Relaxed surfaces of Y2AlGe2Si (Pnma)

Miller indices refer to the conventional cell with roughly a = 6.8 Å, b = 4.2 Å, c = 17.6 Å. A slab's termination, or an adsorbate's site, needn't be the most stable one. Unless it was free, the lattice is the bulk crystal's, which may come from another functional.

A (100) slab (8 Al, 16 Ge, 8 Si and 16 Y atoms), relaxed in r2SCAN:
48
Lattice="4.1943 0 0 0 17.5749 0 0 0 29.272" pbc="T T F"
Ge 3.146 14.412 7.806
Ge 1.049 5.321 8.922
Y 1.049 12.559 8.915
Y 1.049 16.185 8.919
Al 3.146 10.378 9.109
Si 1.049 9.259 9.31
Si 3.146 0.679 9.598
Y 3.146 7.283 9.957
Y 3.146 3.598 10.073
Ge 3.146 14.428 10.274
Al 1.049 1.063 10.945
Ge 3.146 12.05 11.107
Ge 1.049 5.629 11.381
Al 3.146 16.616 11.556
Y 1.049 10.191 12.138
Ge 1.049 3.296 12.22
Y 1.049 14.033 12.442
Si 3.146 8.179 12.944
Si 1.049 16.991 12.903
Y 3.146 1.46 13.54
Y 3.146 5.261 13.473
Ge 3.146 12.033 13.674
Al 1.049 7.784 14.31
Ge 3.146 14.405 14.511
Ge 1.049 3.17 14.761
Al 3.146 9.791 14.962
Ge 1.049 5.542 15.598
Y 1.049 16.115 15.732
Y 1.049 12.314 15.799
Si 1.049 9.396 16.328
Si 3.146 0.584 16.369
Y 3.146 3.542 16.83
Y 3.146 7.383 17.134
Ge 3.146 14.279 17.052
Al 1.049 0.959 17.716
Ge 3.146 11.946 17.891
Ge 1.049 5.525 18.165
Al 3.146 16.512 18.327
Ge 1.049 3.147 18.998
Y 1.049 13.977 19.199
Y 1.049 10.292 19.315
Si 1.049 16.896 19.674
Si 3.146 8.316 19.962
Al 1.049 7.196 20.163
Y 3.146 1.39 20.353
Y 3.146 5.016 20.357
Ge 3.146 12.254 20.35
Ge 1.049 3.163 21.466

A (100) slab (8 Al, 16 Ge, 8 Si and 16 Y atoms), relaxed in r2SCAN:
48
Lattice="4.1943 0 0 0 17.5749 0 0 0 30.0478" pbc="T T F"
Y 1.049 16.064 8.09
Si 3.146 0.571 8.354
Y 3.146 3.478 8.914
Ge 3.146 14.322 8.965
Al 1.049 1.018 9.745
Ge 1.049 5.373 9.705
Ge 3.146 12.022 9.893
Al 3.146 16.464 10.417
Ge 1.049 3.224 10.914
Y 1.049 10.358 11.129
Y 1.049 13.995 11.166
Si 3.146 8.253 11.572
Si 1.049 16.956 11.685
Y 3.146 5.302 11.958
Y 3.146 1.438 12.301
Ge 3.146 12.127 12.447
Al 1.049 7.766 12.86
Ge 3.146 14.505 13.255
Ge 1.049 3.188 13.432
Al 3.146 9.82 13.59
Ge 1.049 5.552 14.155
Y 1.049 12.362 14.587
Y 1.049 16.128 14.57
Si 1.049 9.407 14.894
Si 3.146 0.62 15.154
Y 3.146 3.575 15.461
Y 3.146 7.341 15.478
Ge 3.146 14.339 15.893
Al 1.049 1.032 16.458
Ge 3.146 11.975 16.616
Ge 1.049 5.717 16.793
Al 3.146 16.553 17.188
Ge 1.049 3.34 17.601
Y 1.049 10.226 17.747
Y 1.049 14.089 18.09
Si 3.146 8.169 18.362
Si 1.049 17.04 18.476
Y 3.146 1.57 18.918
Y 3.146 5.208 18.881
Ge 3.146 12.012 19.134
Al 1.049 7.676 19.631
Ge 1.049 3.234 20.154
Al 3.146 9.806 20.303
Ge 3.146 14.16 20.343
Ge 1.049 5.535 21.083
Y 1.049 12.265 21.134
Si 1.049 9.359 21.693
Y 3.146 7.277 21.958

A (101) slab (8 Al, 16 Ge, 8 Si and 16 Y atoms), relaxed in r2SCAN:
48
Lattice="4.1943 0 0 0 18.8391 0 0 0 26.9534" pbc="T T F"
Y 1.049 7.801 7.978
Y 3.146 0.484 8.064
Ge 1.049 2.534 8.146
Ge 3.146 9.742 8.223
Ge 3.146 12.23 8.276
Si 3.146 16.415 8.509
Si 3.146 5.968 8.921
Y 1.049 14.222 8.851
Al 1.049 17.27 9.657
Ge 1.049 0.933 10.03
Y 1.049 10.789 10.157
Y 3.146 3.263 10.278
Al 1.049 5.909 10.328
Al 3.146 8.193 10.3
Ge 3.146 13.029 10.691
Al 3.146 15.592 10.956
Si 1.049 8.14 11.653
Y 3.146 18.573 11.916
Si 1.049 16.407 12.066
Ge 1.049 4.252 12.26
Ge 3.146 11.105 12.297
Ge 1.049 1.771 12.404
Y 1.049 13.531 12.797
Y 3.146 6.441 12.927
Y 1.049 9.955 14.026
Y 3.146 2.864 14.156
Ge 3.146 14.625 14.55
Ge 1.049 5.29 14.656
Ge 3.146 12.144 14.693
Si 3.146 18.828 14.887
Y 1.049 16.661 15.038
Si 3.146 8.256 15.301
Al 1.049 0.803 15.998
Ge 1.049 3.367 16.262
Al 3.146 10.487 16.625
Al 1.049 8.202 16.653
Y 1.049 13.133 16.675
Y 3.146 5.606 16.797
Ge 3.146 15.463 16.923
Al 3.146 17.964 17.296
Si 1.049 10.428 18.033
Y 3.146 2.174 18.103
Si 1.049 18.82 18.444
Ge 1.049 4.166 18.678
Ge 1.049 6.653 18.73
Ge 3.146 13.861 18.807
Y 1.049 15.912 18.889
Y 3.146 8.594 18.975

A (001) slab (4 Al, 8 Ge, 4 Si and 8 Y atoms), relaxed in r2SCAN with the first 12 atoms held:
24
Lattice="4.1943 0 0 0 6.7848 0 0 0 31.2474" pbc="T T F"
Ge 1.049 0.201 12.22
Ge 1.049 4.35 12.399
Y 3.146 2.229 12.683
Y 3.146 5.621 14.347
Ge 1.049 0.958 14.632
Ge 1.049 3.594 14.81
Y 3.146 2.285 16.437
Al 1.049 6.447 16.836
Si 3.146 5.141 17.309
Si 1.049 1.643 18.509
Al 3.146 0.338 18.982
Y 1.049 4.499 19.38
Y 1.049 1.212 7.881
Al 3.146 3.592 7.873
Si 1.049 4.972 8.354
Si 3.146 1.755 9.805
Al 1.049 3.149 10.154
Y 3.146 5.689 10.532
Ge 3.146 3.395 21.165
Ge 3.146 5.936 21.256
Y 1.049 1.309 21.562
Y 1.049 4.715 23.163
Ge 3.146 0.083 23.601
Ge 3.146 2.588 23.569

A (103) slab (12 Al, 24 Ge, 12 Si and 24 Y atoms), relaxed in r2SCAN:
72
Lattice="4.1943 0 0 0 26.892 0 0 0 32.5164" pbc="T T F"
Ge 1.049 25.176 7.698
Y 3.146 23.305 8.558
Y 3.146 26.719 9.318
Y 3.146 3.92 10.13
Ge 1.049 24.62 10.115
Ge 1.049 1.835 10.173
Si 3.146 20.919 10.297
Al 1.049 22.201 10.934
Si 3.146 6.74 11.058
Al 3.146 9.19 11.212
Y 1.049 19.085 11.605
Ge 1.049 26.534 11.746
Ge 1.049 3.675 12.004
Ge 3.146 17.015 12.028
Al 1.049 7.471 12.224
Si 1.049 10.09 12.24
Y 3.146 24.427 12.305
Y 3.146 1.424 12.759
Al 3.146 21.301 12.874
Ge 3.146 14.772 13.164
Si 1.049 22.563 13.46
Y 3.146 5.095 13.632
Y 1.049 12.748 13.644
Ge 3.146 18.879 13.767
Y 3.146 9.15 14.348
Y 1.049 16.617 14.348
Ge 1.049 2.863 14.405
Si 3.146 26.063 14.738
Ge 1.049 6.93 14.793
Al 1.049 0.445 15.247
Y 1.049 20.318 15.412
Si 3.146 11.85 15.553
Al 3.146 14.418 15.683
Y 1.049 24.214 15.919
Ge 1.049 4.745 16.144
Ge 3.146 17.97 16.113
Ge 1.049 8.922 16.404
Ge 3.146 22.146 16.372
Y 3.146 2.678 16.597
Al 1.049 12.474 16.833
Si 1.049 15.042 16.963
Y 3.146 6.574 17.104
Al 3.146 26.447 17.269
Ge 3.146 19.962 17.723
Si 1.049 0.829 17.778
Ge 3.146 24.029 18.111
Y 3.146 10.275 18.168
Y 1.049 17.742 18.168
Ge 1.049 8.013 18.75
Y 3.146 14.144 18.872
Y 1.049 21.797 18.884
Si 3.146 4.329 19.056
Ge 1.049 12.12 19.352
Al 1.049 5.591 19.642
Y 1.049 25.468 19.757
Y 1.049 2.465 20.211
Si 3.146 16.802 20.276
Al 3.146 19.421 20.292
Ge 1.049 9.877 20.488
Ge 3.146 23.217 20.513
Ge 3.146 0.358 20.77
Y 3.146 7.807 20.912
Al 1.049 17.702 21.304
Si 1.049 20.151 21.459
Al 3.146 4.691 21.583
Si 1.049 5.973 22.219
Ge 3.146 25.057 22.343
Ge 3.146 2.272 22.402
Y 1.049 22.972 22.387
Y 1.049 0.173 23.199
Y 1.049 3.586 23.958
Ge 3.146 1.716 24.819

A (102) slab (8 Al, 16 Ge, 8 Si and 16 Y atoms), relaxed in r2SCAN with the first 21 atoms held:
48
Lattice="4.1943 0 0 0 22.2038 0 0 0 27.6072" pbc="T T F"
Ge 1.049 0.503 11.918
Al 3.146 17.414 11.89
Y 3.146 20.619 11.877
Ge 3.146 14.878 12.212
Y 1.049 12.559 12.397
Si 1.049 18.587 12.634
Si 3.146 7.55 12.718
Ge 1.049 4.626 13.02
Y 3.146 2.108 13.239
Al 3.146 10.084 13.264
Al 1.049 7.973 14.041
Y 1.049 15.949 14.065
Ge 3.146 13.432 14.284
Si 1.049 10.508 14.587
Si 3.146 21.674 14.67
Y 3.146 5.498 14.908
Ge 1.049 3.18 15.093
Al 1.049 0.643 15.415
Ge 3.146 17.555 15.387
Y 1.049 19.642 15.428
Ge 3.146 15.184 16.261
Ge 1.049 0.153 7.589
Y 3.146 20.329 8.039
Si 3.146 17.597 9.256
Y 3.146 1.3 9.539
Ge 1.049 21.285 9.816
Ge 3.146 13.393 10.141
Y 1.049 15.518 10.12
Al 1.049 18.731 10.103
Ge 3.146 10.969 10.817
Ge 1.049 2.991 10.945
Y 3.146 5.104 11.113
Y 1.049 8.999 11.156
Y 3.146 9.153 16.296
Ge 1.049 7.088 16.437
Y 1.049 12.948 16.352
Ge 1.049 4.673 17.15
Y 3.146 2.543 17.185
Al 3.146 21.542 17.202
Ge 3.146 18.999 17.515
Si 1.049 0.481 18.047
Y 1.049 16.644 17.973
Si 3.146 11.45 18.096
Al 3.146 14.018 18.645
Al 1.049 12.129 19.295
Y 1.049 20 19.268
Ge 3.146 17.996 19.769
Si 1.049 14.479 19.869
